Relaxed structures: Ga2AlPSe3

In Ga2AlPSe3, every Se atom was replaced by S or Te. Each began in the structure of Ga2AlPSe3, and the atoms and the lattice relaxed within its symmetry.

Ga2AlPSe3 (Cm), relaxed in r2SCAN (VASP):
{"group": "Cm", "cell": {"a": 12.872, "b": 3.842, "c": 6.749, "beta": 98.93}, "sites": [["Al", "2a", 0.2346, 0, 0.7691], ["Ga", "2a", 0.4924, 0, 0.5158], ["Ga", "2a", 0.4975, 0.5, 0.994], ["P", "2a", 0.4228, 0, 0.8189], ["Se", "2a", 0.1808, 0, 0.0796], ["Se", "2a", 0.1832, 0.5, 0.5499], ["Se", "2a", 0.4215, 0.5, 0.314]]}

Ga2AlPSe3 (Cm), relaxed in TM (VASP):
{"group": "Cm", "cell": {"a": 12.748, "b": 3.811, "c": 6.71, "beta": 99.1}, "sites": [["Al", "2a", 0.2339, 0, 0.7704], ["Ga", "2a", 0.4908, 0, 0.5136], ["Ga", "2a", 0.4992, 0.5, 0.9953], ["P", "2a", 0.4232, 0, 0.8188], ["Se", "2a", 0.1837, 0.5, 0.5468], ["Se", "2a", 0.1841, 0, 0.0864], ["Se", "2a", 0.4179, 0.5, 0.31]]}

Ga2AlPS3 (Cm), relaxed in PBEsol (Quantum ESPRESSO):
{"group": "Cm", "cell": {"a": 12.468, "b": 3.7, "c": 6.489, "beta": 99.29}, "sites": [["Al", "2a", 0.2716, 0.5, 0.2314], ["Ga", "2a", 0.007, 0.5, 0.4926], ["Ga", "2a", 0.4982, 0.5, 0.9979], ["P", "2a", 0.0786, 0.5, 0.1825], ["S", "2a", 0.0733, 0, 0.6879], ["S", "2a", 0.3187, 0.5, 0.9217], ["S", "2a", 0.3198, 0, 0.4447]]}

Ga2AlPS3 (Cm), relaxed in TM (VASP):
{"group": "Cm", "cell": {"a": 12.447, "b": 3.693, "c": 6.479, "beta": 99.27}, "sites": [["Al", "2a", 0.2718, 0.5, 0.2294], ["Ga", "2a", 0.0072, 0.5, 0.4934], ["Ga", "2a", 0.4978, 0.5, 0.0014], ["P", "2a", 0.0791, 0.5, 0.1839], ["S", "2a", 0.0734, 0, 0.6893], ["S", "2a", 0.3183, 0.5, 0.9196], ["S", "2a", 0.3196, 0, 0.4417]]}

Ga2AlPTe3 (Cm), relaxed in PBEsol (Quantum ESPRESSO):
{"group": "Cm", "cell": {"a": 13.417, "b": 4.025, "c": 7.094, "beta": 99.32}, "sites": [["Al", "2a", 0.2448, 0, 0.7704], ["Ga", "2a", 0.4896, 0, 0.5268], ["Ga", "2a", 0.4925, 0.5, 0.9856], ["P", "2a", 0.4259, 0, 0.8206], ["Te", "2a", 0.1849, 0, 0.0929], ["Te", "2a", 0.1868, 0.5, 0.5346], ["Te", "2a", 0.4083, 0.5, 0.3103]]}

Ga2AlPTe3 (Cm), held on the lattice of Ga2AlPSe3, relaxed in r2SCAN (VASP):
{"group": "Cm", "cell": {"a": 12.871, "b": 3.842, "c": 6.748, "beta": 98.92}, "sites": [["Al", "2a", 0.2444, 0, 0.7748], ["Ga", "2a", 0.4899, 0, 0.5207], ["Ga", "2a", 0.4938, 0.5, 0.9849], ["P", "2a", 0.4265, 0, 0.8188], ["Te", "2a", 0.1864, 0, 0.1054], ["Te", "2a", 0.1877, 0.5, 0.5322], ["Te", "2a", 0.4041, 0.5, 0.3046]]}

Ga2AlPTe3 (Cm), held on the lattice of Ga2AlPSe3, relaxed in PBEsol (Quantum ESPRESSO):
{"group": "Cm", "cell": {"a": 12.759, "b": 3.82, "c": 6.693, "beta": 99.13}, "sites": [["Al", "2a", 0.2435, 0, 0.7784], ["Ga", "2a", 0.49, 0, 0.5164], ["Ga", "2a", 0.4942, 0.5, 0.9845], ["P", "2a", 0.4271, 0, 0.8169], ["Te", "2a", 0.1886, 0, 0.1161], ["Te", "2a", 0.1898, 0.5, 0.5292], ["Te", "2a", 0.3997, 0.5, 0.2998]]}

Ga2AlPTe3 (Cm), held on the lattice of Ga2AlPSe3, relaxed in TM (VASP):
{"group": "Cm", "cell": {"a": 12.751, "b": 3.813, "c": 6.703, "beta": 99.05}, "sites": [["Al", "2a", 0.2432, 0, 0.7878], ["Ga", "2a", 0.49, 0, 0.5109], ["Ga", "2a", 0.4952, 0.5, 0.9759], ["P", "2a", 0.4261, 0, 0.8106], ["Te", "2a", 0.1863, 0, 0.1216], ["Te", "2a", 0.1902, 0.5, 0.5406], ["Te", "2a", 0.4019, 0.5, 0.2939]]}
